Relaxed structures from a DFT study of HF adsorbed on a free monolayer of WSe2

They can include metastable forms and reference structures, such as a clean host or a free molecule. Learned potentials proposed many of the starting structures, and made any amorphous part.

A slab (FHSe32W16), relaxed in r2SCAN+rVV10 with the first atom held:
50
Lattice="13.1999 0 0 -6.5999 11.4314 0 0 0 20" pbc="T T F"
Se 1.65 0.953 5
Se 4.95 0.954 5.002
Se 8.25 0.954 5.002
Se 11.549 0.953 5
Se 0 3.812 5.009
Se 3.301 3.812 5.001
Se 6.6 3.812 5.003
Se 9.898 3.812 5.001
Se -1.651 6.671 5.002
Se 1.651 6.671 5.002
Se 4.95 6.67 5.003
Se 8.249 6.67 5.003
Se -3.301 9.527 5.002
Se 0 9.527 5.003
Se 3.3 9.527 5.002
Se 6.6 9.527 5.002
W 0 1.898 6.666
W 3.299 1.906 6.666
W 6.6 1.907 6.667
W 9.901 1.906 6.666
W -1.658 4.768 6.667
W 1.657 4.768 6.667
W 4.95 4.764 6.667
W 8.249 4.764 6.667
W -3.301 7.623 6.667
W 0 7.622 6.667
W 3.3 7.623 6.667
W 6.6 7.623 6.667
W -4.95 10.481 6.666
W -1.651 10.48 6.666
W 1.65 10.48 6.667
W 4.95 10.481 6.666
Se 1.651 0.952 8.333
Se 4.949 0.954 8.331
Se 8.25 0.954 8.331
Se 11.548 0.952 8.333
Se 0 3.814 8.317
Se 3.302 3.81 8.333
Se 6.6 3.811 8.332
Se 9.897 3.81 8.333
Se -1.652 6.672 8.332
Se 1.651 6.672 8.332
Se 4.95 6.67 8.332
Se 8.249 6.67 8.332
Se -3.301 9.528 8.331
Se 0 9.528 8.331
Se 3.3 9.528 8.332
Se 6.6 9.528 8.332
H -0.005 2.89 10.566
F -0.009 2.267 11.255

A slab (FHSe32W16), relaxed in r2SCAN+rVV10 with the first atom held:
50
Lattice="13.1999 0 0 -6.5999 11.4314 0 0 0 20" pbc="T T F"
Se 1.65 0.953 5
Se 4.949 0.953 5
Se 8.249 0.952 5.001
Se 11.549 0.953 5.001
Se 0 3.81 5.002
Se 3.299 3.81 5.001
Se 6.599 3.81 5.001
Se 9.899 3.81 5.001
Se -1.651 6.668 5.001
Se 1.65 6.668 5.002
Se 4.949 6.667 5
Se 8.251 6.667 4.999
Se -3.299 9.525 4.999
Se -0.001 9.526 5
Se 3.298 9.526 5.001
Se 6.599 9.526 5.008
W 0 1.904 6.666
W 3.299 1.905 6.665
W 6.599 1.905 6.665
W 9.899 1.905 6.666
W -1.651 4.763 6.665
W 1.65 4.762 6.666
W 4.949 4.763 6.666
W 8.25 4.763 6.665
W -3.301 7.621 6.666
W -0.001 7.621 6.665
W 3.3 7.621 6.666
W 6.601 7.612 6.665
W -4.943 10.481 6.665
W -1.651 10.478 6.664
W 1.649 10.478 6.665
W 4.942 10.483 6.667
Se 1.651 0.953 8.331
Se 4.95 0.952 8.33
Se 8.248 0.953 8.33
Se 11.548 0.956 8.332
Se -0.001 3.81 8.33
Se 3.3 3.81 8.331
Se 6.6 3.81 8.33
Se 9.899 3.811 8.33
Se -1.651 6.668 8.33
Se 1.649 6.668 8.33
Se 4.949 6.666 8.332
Se 8.252 6.665 8.332
Se -3.297 9.525 8.332
Se -0.002 9.526 8.33
Se 3.296 9.525 8.332
Se 6.599 9.526 8.316
H 7.393 9.077 10.573
F 7.945 8.764 11.251

A slab (FHSe32W16), relaxed in r2SCAN+rVV10 with the first atom held:
50
Lattice="13.1999 0 0 -6.5999 11.4314 0 0 0 20" pbc="T T F"
Se 1.65 0.953 5
Se 4.95 0.953 5
Se 8.25 0.951 5
Se 11.551 0.952 4.999
Se 0.001 3.811 4.998
Se 3.3 3.811 5
Se 6.598 3.811 5
Se 9.899 3.81 5.007
Se -1.649 6.669 4.998
Se 1.65 6.669 5
Se 4.95 6.669 5
Se 8.249 6.67 4.999
Se -3.3 9.526 5
Se 0 9.526 5
Se 3.3 9.526 5
Se 6.599 9.526 5
W 0 1.907 6.664
W 3.3 1.906 6.664
W 6.601 1.906 6.665
W 9.901 1.897 6.665
W -1.643 4.767 6.664
W 1.649 4.763 6.664
W 4.949 4.763 6.665
W 8.243 4.768 6.665
W -3.299 7.62 6.664
W -0.001 7.621 6.664
W 3.3 7.621 6.665
W 6.6 7.621 6.665
W -4.95 10.479 6.664
W -1.65 10.479 6.664
W 1.649 10.478 6.665
W 4.95 10.479 6.665
Se 1.65 0.953 8.329
Se 4.95 0.953 8.329
Se 8.248 0.95 8.33
Se 11.553 0.951 8.331
Se 0.003 3.811 8.331
Se 3.299 3.811 8.329
Se 6.597 3.811 8.33
Se 9.898 3.81 8.315
Se -1.649 6.671 8.331
Se 1.649 6.668 8.329
Se 4.949 6.669 8.329
Se 8.25 6.671 8.331
Se -3.3 9.526 8.329
Se -0.001 9.525 8.329
Se 3.3 9.526 8.329
Se 6.6 9.527 8.329
H 10.695 4.256 10.563
F -1.962 4.561 11.253
